Relaxed structures from a DFT study of Ta at the (21-31) twin boundary in hcp Ru

They can include metastable forms and reference structures, such as a clean host or a free molecule. Learned potentials proposed many of the starting structures, and made any amorphous part.

A periodic cell (Ru167Ta), relaxed in r2SCAN with the first 24 atoms held:
168
Lattice="8.6692 6.1701 0 -6.474 6.1701 0 0 0 24.8674" pbc="T T T"
Ru -2.416 6.273 0.571
Ru 2.632 6.273 0.571
Ru 7.68 6.273 0.571
Ru -1.919 2.56 0.914
Ru 3.129 2.56 0.914
Ru 1.702 8.73 0.914
Ru -0.534 4.715 1.592
Ru 4.514 4.715 1.592
Ru 3.087 10.885 1.592
Ru 0.551 2.303 1.689
Ru -0.875 8.473 1.689
Ru 4.173 8.473 1.689
Ru -2.361 2.955 23.524
Ru 2.687 2.955 23.524
Ru -3.431 5.287 23.465
Ru 1.617 5.287 23.465
Ru 6.665 5.287 23.465
Ru 1.261 9.125 23.524
Ru 0.234 3.251 24.295
Ru -1.192 9.421 24.295
Ru 3.856 9.421 24.295
Ru -5.105 6.892 24.648
Ru -0.057 6.892 24.648
Ru 4.99 6.892 24.648
Ru -3.021 4.408 2.397
Ru 2.027 4.408 2.4
Ru 0.599 10.579 2.398
Ru -4.122 6.788 2.509
Ru 0.926 6.789 2.509
Ru 5.974 6.788 2.509
Ru -0.168 0.357 3.256
Ru -1.594 6.526 3.257
Ru 3.453 6.527 3.257
Ru -1.254 2.751 3.475
Ru 3.795 2.75 3.475
Ru 2.368 8.92 3.474
Ru 1.266 2.457 4.157
Ru -4.875 4.859 4.249
Ru -0.162 8.627 4.159
Ru 4.886 8.626 4.159
Ru 0.175 4.86 4.255
Ru 5.221 4.861 4.254
Ru -2.352 4.571 4.987
Ru 2.696 4.571 4.989
Ru 1.268 10.739 4.987
Ru -3.42 6.965 5.128
Ru 1.628 6.966 5.133
Ru 6.674 6.963 5.13
Ru 0.524 0.501 5.845
Ru -0.899 6.674 5.851
Ru 4.148 6.675 5.851
Ru -0.552 2.923 6.014
Ru -1.977 9.094 6.019
Ru 3.069 9.093 6.016
Ru 1.978 2.609 6.726
Ru 0.55 8.782 6.732
Ru 5.599 8.776 6.733
Ru -4.153 5.025 6.873
Ru 0.896 5.025 6.874
Ru 5.938 5.031 6.876
Ru -1.627 4.746 7.622
Ru 3.414 4.746 7.635
Ru 1.984 10.91 7.621
Ru -2.685 7.139 7.742
Ru 2.358 7.141 7.755
Ru 7.406 7.138 7.751
Ru -5.228 6.839 8.451
Ru -0.154 6.838 8.461
Ru 4.874 6.844 8.473
Ru 0.158 3.089 8.577
Ru -1.27 9.258 8.601
Ru 3.784 9.256 8.58
Ru -2.338 2.795 9.274
Ru 2.699 2.798 9.256
Ru 1.285 8.965 9.274
Ru -3.467 5.165 9.502
Ru 1.58 5.165 9.543
Ru 6.613 5.174 9.524
Ru 2.658 11.053 10.232
Ru -0.588 1.111 10.347
Ru -0.964 4.89 10.267
Ru 4.076 4.885 10.273
Ru -1.988 7.27 10.311
Ru 3.048 7.281 10.354
Ru -4.561 6.967 10.969
Ru 5.586 7.045 11.033
Ru 0.529 7.063 11.026
Ru 0.872 3.202 11.077
Ru -0.518 9.397 11.091
Ru 4.519 9.387 11.073
Ta 3.327 2.804 11.943
Ru -1.727 2.918 11.882
Ru 1.949 9.081 11.874
Ru -2.809 5.493 12.229
Ru 2.233 5.485 12.224
Ru 7.308 5.464 12.213
Ru 4.618 6.04 13.019
Ru -5.466 6.079 13.029
Ru -0.431 6.081 13.03
Ru 0.548 3.633 13.342
Ru 4.15 9.793 13.348
Ru -0.845 9.771 13.361
Ru -0.863 1.477 14.036
Ru 2.768 7.642 14.042
Ru -1.933 3.898 14.129
Ru -2.267 7.621 14.124
Ru 1.694 10.066 14.133
Ru 3.122 3.924 14.156
Ru 1.629 1.777 14.835
Ru 5.247 7.943 14.832
Ru 0.216 7.937 14.859
Ru -3.753 5.566 14.957
Ru 1.291 5.569 14.959
Ru 6.347 5.569 14.958
Ru -1.225 5.807 15.733
Ru 3.824 5.841 15.726
Ru 2.389 12.001 15.712
Ru -0.149 3.427 15.916
Ru -1.57 9.596 15.926
Ru 3.471 9.596 15.922
Ru -2.673 3.723 16.597
Ru 2.375 3.727 16.609
Ru 0.95 9.896 16.602
Ru -3.016 7.485 16.719
Ru 2.037 7.491 16.709
Ru 7.086 7.489 16.699
Ru 0.937 1.609 17.439
Ru -0.487 7.778 17.445
Ru 4.562 7.777 17.438
Ru -4.469 5.381 17.587
Ru 0.581 5.381 17.593
Ru 5.629 5.383 17.591
Ru -1.948 5.667 18.307
Ru 3.103 5.672 18.306
Ru 1.676 11.843 18.3
Ru -0.871 3.248 18.465
Ru 4.178 3.251 18.469
Ru 2.751 9.42 18.466
Ru -3.404 3.561 19.177
Ru 1.644 3.561 19.178
Ru 0.217 9.732 19.178
Ru -3.748 7.312 19.328
Ru 1.3 7.313 19.327
Ru 6.348 7.314 19.324
Ru 0.197 1.426 20.075
Ru -1.23 7.595 20.075
Ru 3.819 7.596 20.074
Ru -5.224 5.203 20.203
Ru -0.175 5.203 20.204
Ru 4.873 5.203 20.205
Ru -2.693 5.496 20.922
Ru 2.356 5.497 20.921
Ru 7.403 5.497 20.919
Ru -1.606 3.079 21.039
Ru 3.441 3.078 21.041
Ru 2.015 9.249 21.04
Ru 0.889 3.375 21.723
Ru -0.537 9.545 21.723
Ru 4.511 9.546 21.721
Ru -4.451 7.164 21.975
Ru 0.597 7.164 21.974
Ru 5.645 7.164 21.973
Ru -0.495 1.279 22.702
Ru -1.921 7.448 22.704
Ru 3.127 7.448 22.702
Ru -0.885 5.062 22.803
Ru 4.164 5.062 22.803
Ru 2.737 11.232 22.802

A periodic cell (Ru167Ta), relaxed in r2SCAN with the first 24 atoms held:
168
Lattice="8.6692 6.1701 0 -6.474 6.1701 0 0 0 24.8674" pbc="T T T"
Ru -2.416 6.273 0.571
Ru 2.632 6.273 0.571
Ru 7.68 6.273 0.571
Ru -1.919 2.56 0.914
Ru 3.129 2.56 0.914
Ru 1.702 8.73 0.914
Ru -0.534 4.715 1.592
Ru 4.514 4.715 1.592
Ru 3.087 10.885 1.592
Ru 0.551 2.303 1.689
Ru -0.875 8.473 1.689
Ru 4.173 8.473 1.689
Ru -2.361 2.955 23.524
Ru 2.687 2.955 23.524
Ru -3.431 5.287 23.465
Ru 1.617 5.287 23.465
Ru 6.665 5.287 23.465
Ru 1.261 9.125 23.524
Ru 0.234 3.251 24.295
Ru -1.192 9.421 24.295
Ru 3.856 9.421 24.295
Ru -5.105 6.892 24.648
Ru -0.057 6.892 24.648
Ru 4.99 6.892 24.648
Ru -3.018 4.411 2.399
Ru 2.032 4.412 2.399
Ru 0.603 10.58 2.4
Ru -4.116 6.79 2.507
Ru 0.933 6.791 2.511
Ru 5.98 6.79 2.511
Ru -0.161 0.359 3.258
Ru -1.586 6.528 3.257
Ru 3.461 6.53 3.257
Ru -1.248 2.753 3.473
Ru 3.803 2.754 3.478
Ru 2.376 8.924 3.476
Ru 1.273 2.457 4.149
Ru -0.15 8.631 4.16
Ru 4.896 8.627 4.163
Ru -4.863 4.864 4.258
Ru 0.187 4.86 4.253
Ru 5.232 4.865 4.257
Ru -2.338 4.573 4.991
Ru 2.708 4.573 4.996
Ru 1.281 10.743 4.989
Ru -3.402 6.969 5.134
Ru 1.642 6.971 5.139
Ru 6.695 6.974 5.136
Ru -0.873 6.677 5.85
Ru 0.544 0.509 5.862
Ru 4.17 6.689 5.853
Ru -0.534 2.928 6.021
Ru -1.958 9.097 6.028
Ru 3.091 9.102 6.016
Ru 1.993 2.624 6.714
Ru 0.581 8.788 6.724
Ru 5.618 8.786 6.735
Ru -4.134 5.033 6.881
Ru 0.913 5.035 6.888
Ru 5.963 5.036 6.875
Ru -1.608 4.749 7.633
Ru 3.438 4.778 7.605
Ru 2.008 10.913 7.628
Ru -2.65 7.118 7.746
Ru 7.424 7.141 7.764
Ru 2.378 7.15 7.764
Ru -5.218 6.821 8.483
Ru 4.894 6.845 8.486
Ru -0.163 6.859 8.481
Ru 0.158 3.1 8.593
Ru -1.204 9.276 8.587
Ru 3.808 9.267 8.597
Ru -2.324 2.806 9.29
Ta 2.766 2.805 9.259
Ru 1.321 8.968 9.298
Ru -3.446 5.189 9.539
Ru 1.591 5.207 9.537
Ru 6.651 5.18 9.536
Ru -0.909 4.864 10.25
Ru 4.136 4.929 10.312
Ru 2.69 11.066 10.265
Ru -0.537 1.116 10.366
Ru -1.943 7.258 10.393
Ru 3.082 7.293 10.37
Ru -4.486 7.038 11.046
Ru 0.591 7.057 11.048
Ru 5.623 7.062 11.029
Ru 0.932 3.197 11.12
Ru -0.501 9.387 11.097
Ru 4.551 9.403 11.092
Ru -1.678 2.917 11.872
Ru 3.379 2.913 11.885
Ru 1.959 9.099 11.87
Ru -2.793 5.437 12.223
Ru 2.255 5.445 12.221
Ru 7.294 5.459 12.22
Ru -5.491 6.057 13.031
Ru -0.441 6.08 13.009
Ru 4.615 6.071 13.017
Ru 0.483 3.637 13.368
Ru -0.921 9.785 13.356
Ru 4.123 9.776 13.359
Ru -0.89 1.464 14.035
Ru -2.311 7.629 14.048
Ru 2.732 7.629 14.034
Ru -1.978 3.872 14.135
Ru 3.074 3.881 14.133
Ru 1.651 10.047 14.128
Ru 1.596 1.764 14.841
Ru 0.171 7.938 14.847
Ru 5.214 7.934 14.849
Ru -3.782 5.552 14.957
Ru 1.265 5.561 14.959
Ru 6.315 5.557 14.955
Ru -1.264 5.818 15.706
Ru 3.784 5.816 15.706
Ru 2.359 11.989 15.701
Ru -0.178 3.42 15.917
Ru -1.604 9.59 15.918
Ru 3.442 9.591 15.921
Ru -2.698 3.716 16.605
Ru 2.348 3.717 16.601
Ru 0.922 9.887 16.601
Ru -3.035 7.481 16.701
Ru 2.013 7.482 16.701
Ru 7.061 7.48 16.702
Ru 0.916 1.602 17.435
Ru -0.512 7.772 17.436
Ru 4.537 7.771 17.438
Ru -4.495 5.375 17.581
Ru 0.553 5.375 17.581
Ru 5.602 5.375 17.581
Ru -1.969 5.664 18.298
Ru 3.079 5.664 18.299
Ru 1.652 11.835 18.3
Ru -0.891 3.244 18.466
Ru 4.156 3.245 18.463
Ru 2.73 9.416 18.464
Ru -3.423 3.556 19.175
Ru 1.625 3.556 19.174
Ru 0.199 9.726 19.174
Ru -3.766 7.308 19.323
Ru 1.282 7.309 19.322
Ru 6.33 7.309 19.323
Ru 0.182 1.421 20.073
Ru -1.244 7.592 20.073
Ru 3.804 7.592 20.072
Ru -5.237 5.2 20.2
Ru -0.19 5.2 20.2
Ru 4.858 5.199 20.2
Ru -2.705 5.494 20.917
Ru 2.343 5.494 20.917
Ru 7.391 5.494 20.917
Ru -1.617 3.076 21.037
Ru 3.43 3.077 21.036
Ru 2.004 9.247 21.037
Ru 0.881 3.373 21.721
Ru -0.546 9.542 21.721
Ru 4.502 9.543 21.721
Ru -4.458 7.162 21.972
Ru 0.59 7.162 21.972
Ru 5.637 7.162 21.972
Ru -0.5 1.277 22.7
Ru -1.926 7.447 22.701
Ru 3.122 7.447 22.701
Ru -0.888 5.061 22.8
Ru 4.16 5.061 22.8
Ru 2.733 11.231 22.799

A slab (Ru167Ta, net moment 7.6 μB), relaxed in r2SCAN with the first 24 atoms held:
168
Lattice="8.6692 6.1701 0 -6.474 6.1701 0 0 0 36.56" pbc="T T F"
Ru -3.426 5.297 16.71
Ru 1.621 5.297 16.71
Ru 6.669 5.297 16.71
Ru -2.357 2.965 16.772
Ru 2.691 2.965 16.772
Ru 1.265 9.135 16.772
Ru 0.242 3.263 17.549
Ru -1.184 9.433 17.549
Ru 3.864 9.433 17.549
Ru -5.107 6.9 17.895
Ru -0.059 6.9 17.895
Ru 4.989 6.9 17.895
Ru -2.416 6.271 18.692
Ru 2.632 6.271 18.692
Ru 7.679 6.271 18.692
Ru -1.924 2.556 19.03
Ru 3.123 2.556 19.03
Ru 1.697 8.726 19.03
Ru -0.541 4.71 19.712
Ru 4.506 4.71 19.712
Ru 3.08 10.88 19.712
Ru 0.541 2.297 19.809
Ru -0.885 8.467 19.809
Ru 4.162 8.467 19.809
Ru -5.607 5.982 6.497
Ru -0.559 5.982 6.497
Ru 4.488 5.982 6.497
Ru 0.576 3.576 6.624
Ru -0.851 9.746 6.624
Ru 4.197 9.746 6.624
Ru -1.929 3.941 7.256
Ru 3.119 3.941 7.256
Ru 1.692 10.111 7.256
Ru -0.891 1.531 7.421
Ru -2.317 7.701 7.421
Ru 2.73 7.701 7.42
Ru 1.646 1.752 8.11
Ru 0.22 7.923 8.11
Ru 5.267 7.923 8.11
Ru -3.785 5.565 8.199
Ru 1.263 5.565 8.199
Ru 6.31 5.565 8.199
Ru -1.263 5.819 8.944
Ru 3.785 5.819 8.944
Ru 2.359 11.989 8.944
Ru -0.165 3.411 9.081
Ru -1.591 9.581 9.081
Ru 3.457 9.581 9.081
Ru -2.7 3.725 9.815
Ru 2.347 3.725 9.815
Ru 0.921 9.895 9.815
Ru -3.04 7.486 9.979
Ru 2.008 7.486 9.979
Ru 7.055 7.486 9.979
Ru 0.909 1.616 10.702
Ru -0.517 7.786 10.702
Ru 4.53 7.786 10.702
Ru -4.491 5.386 10.828
Ru 0.557 5.386 10.828
Ru 5.604 5.386 10.828
Ru -1.967 5.671 11.559
Ru 3.081 5.671 11.559
Ru 1.655 11.841 11.559
Ru -0.89 3.261 11.707
Ru 4.158 3.261 11.707
Ru 2.732 9.431 11.707
Ru -3.419 3.568 12.402
Ru 1.629 3.568 12.402
Ru 0.202 9.738 12.402
Ru -3.765 7.316 12.572
Ru 1.283 7.316 12.572
Ru 6.331 7.316 12.572
Ru 0.184 1.429 13.315
Ru -1.242 7.599 13.315
Ru 3.806 7.599 13.315
Ru -5.232 5.205 13.444
Ru -0.184 5.205 13.444
Ru 4.863 5.205 13.444
Ru -2.7 5.505 14.168
Ru 2.348 5.504 14.168
Ru 7.395 5.504 14.168
Ru -1.617 3.084 14.281
Ru 3.431 3.084 14.281
Ru 2.004 9.254 14.281
Ru 0.882 3.382 14.972
Ru -0.545 9.553 14.972
Ru 4.503 9.552 14.972
Ru -4.456 7.173 15.224
Ru 0.592 7.173 15.223
Ru 5.639 7.173 15.223
Ru -0.496 1.285 15.956
Ru -0.885 5.07 16.049
Ru 4.164 5.07 16.049
Ru -1.922 7.455 15.956
Ru 3.125 7.455 15.956
Ru 2.737 11.239 16.049
Ru -3.025 4.406 20.518
Ru 2.025 4.407 20.519
Ru 0.597 10.577 20.519
Ru -4.125 6.785 20.63
Ru 0.923 6.786 20.627
Ru 5.971 6.787 20.629
Ru -0.168 0.356 21.377
Ru -1.595 6.526 21.379
Ru 3.453 6.524 21.376
Ru -1.251 2.749 21.597
Ru 3.795 2.748 21.594
Ru 2.368 8.918 21.593
Ru 1.268 2.453 22.276
Ru -0.161 8.622 22.278
Ru 4.887 8.624 22.28
Ru -4.869 4.864 22.368
Ru 0.178 4.862 22.368
Ru 5.225 4.861 22.369
Ru -2.349 4.569 23.11
Ru 2.701 4.564 23.113
Ru 1.277 10.734 23.112
Ru -3.411 6.969 23.265
Ru 1.638 6.968 23.258
Ru 6.682 6.967 23.258
Ru 0.538 0.504 23.981
Ru -0.886 6.67 23.983
Ru 4.163 6.673 23.979
Ru -0.54 2.927 24.146
Ru -1.963 9.092 24.155
Ru 3.082 9.092 24.155
Ru 1.989 2.624 24.866
Ru 0.566 8.794 24.856
Ru 5.61 8.794 24.859
Ru -4.14 5.034 24.995
Ru 0.913 5.027 24.998
Ru 5.961 5.028 24.987
Ru -1.617 4.742 25.73
Ru 3.444 4.74 25.728
Ru 2.004 10.913 25.731
Ru -2.684 7.141 25.869
Ru 2.363 7.148 25.86
Ru 7.412 7.148 25.865
Ru -0.166 6.844 26.589
Ru 4.892 6.84 26.573
Ru -5.213 6.855 26.595
Ru 0.167 3.076 26.734
Ru -1.23 9.25 26.747
Ru 3.803 9.258 26.747
Ru -2.336 2.767 27.492
Ru 2.697 2.781 27.487
Ru 1.282 8.941 27.478
Ru -3.439 5.173 27.607
Ru 1.64 5.214 27.603
Ru 6.667 5.175 27.616
Ru -0.908 4.92 28.349
Ru 4.135 4.929 28.343
Ru 3.1 7.296 28.441
Ru 2.72 11.099 28.354
Ru -0.525 1.123 28.461
Ru -1.96 7.302 28.462
Ru -4.458 7.014 29.147
Ru 5.605 7.036 29.134
Ru 0.58 7.034 29.157
Ru -0.457 9.455 29.296
Ru 4.544 9.487 29.301
Ta 0.897 3.315 29.397
Ru 2.028 9.092 29.946
Ru -1.68 2.92 29.99
Ru 3.487 3.002 29.974
Ru -2.672 5.335 30.074
Ru 2.383 5.338 30.096
Ru 7.374 5.35 30.07

A slab (Ru167Ta, net moment 9 μB), relaxed in r2SCAN with the first 24 atoms held:
168
Lattice="8.6692 6.1701 0 -6.474 6.1701 0 0 0 36.56" pbc="T T F"
Ru -3.426 5.297 16.71
Ru 1.621 5.297 16.71
Ru 6.669 5.297 16.71
Ru -2.357 2.965 16.772
Ru 2.691 2.965 16.772
Ru 1.265 9.135 16.772
Ru 0.242 3.263 17.549
Ru -1.184 9.433 17.549
Ru 3.864 9.433 17.549
Ru -5.107 6.9 17.895
Ru -0.059 6.9 17.895
Ru 4.989 6.9 17.895
Ru -2.416 6.271 18.692
Ru 2.632 6.271 18.692
Ru 7.679 6.271 18.692
Ru -1.924 2.556 19.03
Ru 3.123 2.556 19.03
Ru 1.697 8.726 19.03
Ru -0.541 4.71 19.712
Ru 4.506 4.71 19.712
Ru 3.08 10.88 19.712
Ru 0.541 2.297 19.809
Ru -0.885 8.467 19.809
Ru 4.162 8.467 19.809
Ru -5.607 5.982 6.497
Ru -0.56 5.982 6.497
Ru 4.488 5.982 6.497
Ru 0.575 3.576 6.624
Ru -0.851 9.746 6.624
Ru 4.197 9.746 6.624
Ru -1.929 3.941 7.256
Ru 3.118 3.941 7.256
Ru 1.692 10.111 7.256
Ru -0.891 1.531 7.42
Ru -2.318 7.701 7.42
Ru 2.73 7.701 7.42
Ru 1.646 1.753 8.11
Ru 0.22 7.923 8.11
Ru 5.267 7.923 8.11
Ru -3.785 5.565 8.198
Ru 1.263 5.565 8.199
Ru 6.31 5.565 8.199
Ru -1.263 5.819 8.944
Ru 3.785 5.819 8.944
Ru 2.359 11.989 8.944
Ru -0.165 3.411 9.081
Ru -1.591 9.581 9.081
Ru 3.456 9.581 9.081
Ru -2.7 3.725 9.815
Ru 2.347 3.725 9.815
Ru 0.921 9.895 9.815
Ru -3.04 7.486 9.979
Ru 2.007 7.486 9.978
Ru 7.055 7.486 9.978
Ru 0.909 1.616 10.702
Ru -0.518 7.786 10.702
Ru 4.53 7.786 10.702
Ru -4.491 5.386 10.828
Ru 0.556 5.386 10.828
Ru 5.604 5.386 10.828
Ru -1.967 5.671 11.559
Ru 3.081 5.671 11.559
Ru 1.655 11.841 11.559
Ru -0.89 3.261 11.707
Ru 4.158 3.261 11.707
Ru 2.732 9.431 11.707
Ru -3.419 3.568 12.402
Ru 1.629 3.568 12.402
Ru 0.202 9.738 12.402
Ru -3.765 7.316 12.572
Ru 1.283 7.316 12.572
Ru 6.33 7.316 12.572
Ru 0.184 1.429 13.315
Ru -1.242 7.599 13.315
Ru 3.806 7.599 13.315
Ru -5.232 5.205 13.444
Ru -0.185 5.205 13.444
Ru 4.863 5.205 13.444
Ru -2.7 5.505 14.168
Ru 2.348 5.504 14.168
Ru 7.395 5.505 14.168
Ru -1.617 3.084 14.281
Ru 3.431 3.084 14.281
Ru 2.004 9.254 14.281
Ru 0.881 3.382 14.972
Ru -0.545 9.552 14.972
Ru 4.503 9.552 14.972
Ru -4.456 7.173 15.224
Ru 0.591 7.173 15.223
Ru 5.639 7.173 15.223
Ru -0.497 1.285 15.956
Ru -0.884 5.069 16.049
Ru 4.163 5.07 16.049
Ru -1.922 7.455 15.957
Ru 3.125 7.455 15.956
Ru 2.737 11.24 16.049
Ru -3.024 4.407 20.524
Ru 2.023 4.408 20.519
Ru 0.598 10.577 20.52
Ru -4.125 6.786 20.628
Ru 0.923 6.786 20.626
Ru 5.97 6.785 20.626
Ru -0.17 0.356 21.377
Ru -1.595 6.526 21.375
Ru 3.452 6.526 21.378
Ru -1.253 2.748 21.591
Ru 3.796 2.75 21.593
Ru 2.368 8.918 21.594
Ru 1.268 2.455 22.276
Ru -0.159 8.627 22.277
Ru 4.887 8.624 22.277
Ru -4.871 4.861 22.369
Ru 0.178 4.862 22.371
Ru 5.226 4.863 22.371
Ru -2.345 4.563 23.11
Ru 2.703 4.567 23.114
Ru 1.275 10.735 23.112
Ru -3.408 6.965 23.257
Ru 1.635 6.968 23.262
Ru 6.683 6.968 23.262
Ru 0.54 0.505 23.981
Ru -0.886 6.674 23.986
Ru 4.158 6.672 23.98
Ru -0.537 2.926 24.151
Ru -1.966 9.096 24.156
Ru 3.085 9.099 24.152
Ru 1.998 2.619 24.852
Ru 0.566 8.793 24.866
Ru 5.612 8.794 24.867
Ru -4.137 5.03 24.991
Ru 0.905 5.028 24.999
Ru 5.962 5.033 24.988
Ru -1.612 4.747 25.721
Ru 3.44 4.743 25.728
Ru 2.01 10.913 25.729
Ru -2.679 7.143 25.867
Ru 2.363 7.139 25.865
Ru 7.411 7.146 25.865
Ru 4.886 6.838 26.582
Ru -5.211 6.85 26.578
Ru -0.17 6.854 26.576
Ru 0.194 3.066 26.73
Ru 3.795 9.251 26.745
Ru -1.25 9.26 26.756
Ru -2.345 2.766 27.489
Ru 2.689 2.781 27.471
Ru 1.288 8.956 27.48
Ru -3.447 5.179 27.612
Ru 1.649 5.183 27.613
Ru 6.659 5.184 27.608
Ru 4.14 4.919 28.381
Ru -1.968 7.312 28.449
Ru 2.707 11.11 28.355
Ru -0.524 1.131 28.458
Ta -0.912 4.9 28.505
Ru 3.097 7.285 28.451
Ru -4.461 7.019 29.137
Ru 5.595 7.039 29.136
Ru 0.586 7.119 29.157
Ru 0.951 3.239 29.331
Ru -0.484 9.491 29.316
Ru 4.572 9.468 29.3
Ru 2.04 9.139 29.938
Ru -1.626 2.884 29.999
Ru 3.466 2.938 29.951
Ru -2.815 5.341 30.132
Ru 2.233 5.338 30.067
Ru 7.382 5.357 30.065

A slab (Ru167Ta, net moment 7.5 μB), relaxed in r2SCAN with the first 24 atoms held:
168
Lattice="8.6692 6.1701 0 -6.474 6.1701 0 0 0 36.56" pbc="T T F"
Ru -3.426 5.297 16.71
Ru 1.621 5.297 16.71
Ru 6.669 5.297 16.71
Ru -2.357 2.965 16.772
Ru 2.691 2.965 16.772
Ru 1.265 9.135 16.772
Ru 0.242 3.263 17.549
Ru -1.184 9.433 17.549
Ru 3.864 9.433 17.549
Ru -5.107 6.9 17.895
Ru -0.059 6.9 17.895
Ru 4.989 6.9 17.895
Ru -2.416 6.271 18.692
Ru 2.632 6.271 18.692
Ru 7.679 6.271 18.692
Ru -1.924 2.556 19.03
Ru 3.123 2.556 19.03
Ru 1.697 8.726 19.03
Ru -0.541 4.71 19.712
Ru 4.506 4.71 19.712
Ru 3.08 10.88 19.712
Ru 0.541 2.297 19.809
Ru -0.885 8.467 19.809
Ru 4.162 8.467 19.809
Ru -5.607 5.982 6.497
Ru -0.56 5.982 6.497
Ru 4.488 5.982 6.497
Ru 0.575 3.576 6.624
Ru -0.851 9.746 6.624
Ru 4.197 9.746 6.624
Ru -1.929 3.941 7.256
Ru 3.119 3.941 7.256
Ru 1.692 10.111 7.256
Ru -0.891 1.531 7.421
Ru -2.317 7.701 7.42
Ru 2.73 7.701 7.421
Ru 1.646 1.753 8.11
Ru 0.22 7.923 8.11
Ru 5.267 7.923 8.11
Ru -3.785 5.565 8.199
Ru 1.263 5.565 8.199
Ru 6.31 5.565 8.199
Ru -1.263 5.819 8.944
Ru 3.785 5.819 8.944
Ru 2.359 11.989 8.944
Ru -0.165 3.411 9.081
Ru -1.591 9.581 9.081
Ru 3.457 9.581 9.081
Ru -2.7 3.725 9.815
Ru 2.347 3.725 9.815
Ru 0.921 9.895 9.815
Ru -3.04 7.487 9.979
Ru 2.008 7.487 9.979
Ru 7.055 7.487 9.979
Ru 0.909 1.616 10.703
Ru -0.517 7.786 10.702
Ru 4.53 7.786 10.702
Ru -4.491 5.386 10.828
Ru 0.556 5.386 10.828
Ru 5.604 5.386 10.828
Ru -1.967 5.671 11.559
Ru 3.081 5.671 11.559
Ru 1.655 11.841 11.559
Ru -0.89 3.261 11.707
Ru 4.158 3.261 11.707
Ru 2.732 9.431 11.707
Ru -3.419 3.568 12.402
Ru 1.629 3.568 12.402
Ru 0.202 9.738 12.402
Ru -3.765 7.316 12.572
Ru 1.283 7.316 12.572
Ru 6.331 7.316 12.572
Ru 0.184 1.429 13.315
Ru -1.242 7.599 13.315
Ru 3.806 7.599 13.315
Ru -5.232 5.205 13.444
Ru -0.184 5.205 13.444
Ru 4.863 5.206 13.444
Ru -2.7 5.505 14.168
Ru 2.348 5.504 14.168
Ru 7.395 5.505 14.168
Ru -1.617 3.084 14.281
Ru 3.431 3.084 14.281
Ru 2.004 9.254 14.281
Ru 0.882 3.383 14.972
Ru -0.545 9.553 14.972
Ru 4.503 9.553 14.972
Ru -4.456 7.173 15.224
Ru 0.592 7.173 15.224
Ru 5.639 7.173 15.223
Ru -0.496 1.285 15.956
Ru -0.884 5.069 16.049
Ru 4.163 5.07 16.049
Ru -1.922 7.455 15.956
Ru 3.125 7.455 15.956
Ru 2.737 11.24 16.049
Ru -3.025 4.407 20.518
Ru 2.023 4.406 20.519
Ru 0.597 10.577 20.518
Ru -4.125 6.787 20.629
Ru 0.923 6.785 20.628
Ru 5.971 6.786 20.628
Ru -0.168 0.356 21.379
Ru -1.596 6.525 21.379
Ru 3.452 6.526 21.376
Ru -1.252 2.75 21.594
Ru 3.795 2.748 21.594
Ru 2.369 8.919 21.593
Ru 1.268 2.454 22.285
Ru -0.16 8.624 22.278
Ru 4.889 8.624 22.277
Ru -4.87 4.861 22.369
Ru 0.179 4.863 22.372
Ru 5.224 4.863 22.369
Ru -2.345 4.567 23.111
Ru 2.702 4.568 23.109
Ru 1.274 10.734 23.111
Ru -3.409 6.967 23.262
Ru 1.636 6.969 23.261
Ru 6.685 6.966 23.26
Ru 0.539 0.503 23.981
Ru -0.887 6.672 23.986
Ru 4.16 6.674 23.978
Ru -0.54 2.926 24.155
Ru -1.964 9.093 24.152
Ru 3.083 9.095 24.15
Ru 1.988 2.619 24.855
Ru 0.563 8.794 24.861
Ru 5.61 8.792 24.863
Ru -4.135 5.031 24.996
Ru 0.91 5.027 24.991
Ru 5.954 5.031 24.99
Ru -1.61 4.744 25.735
Ru 3.433 4.738 25.734
Ru 2.006 10.909 25.724
Ru -2.686 7.145 25.867
Ru 2.364 7.146 25.865
Ru 7.416 7.146 25.862
Ru -5.208 6.846 26.589
Ru -0.154 6.845 26.581
Ru 4.889 6.856 26.573
Ru 0.175 3.08 26.742
Ru 3.8 9.255 26.741
Ru -1.24 9.256 26.754
Ru -2.337 2.77 27.484
Ru 2.713 2.792 27.468
Ru 1.304 8.943 27.468
Ru -3.436 5.18 27.616
Ru 1.625 5.175 27.621
Ru 6.656 5.183 27.609
Ru 4.133 4.926 28.35
Ru 2.711 11.084 28.346
Ru -0.526 1.109 28.449
Ru -0.903 4.926 28.362
Ru -1.959 7.302 28.475
Ru 3.098 7.282 28.451
Ru 0.543 7.072 29.146
Ru 5.612 7.056 29.145
Ru -4.513 7.002 29.166
Ru 0.957 3.31 29.311
Ru -0.444 9.467 29.305
Ru 4.571 9.468 29.305
Ru -1.604 2.938 29.945
Ru 2.055 9.098 29.95
Ta 3.49 2.982 29.983
Ru -2.728 5.334 30.069
Ru 2.273 5.319 30.09
Ru 7.371 5.349 30.061
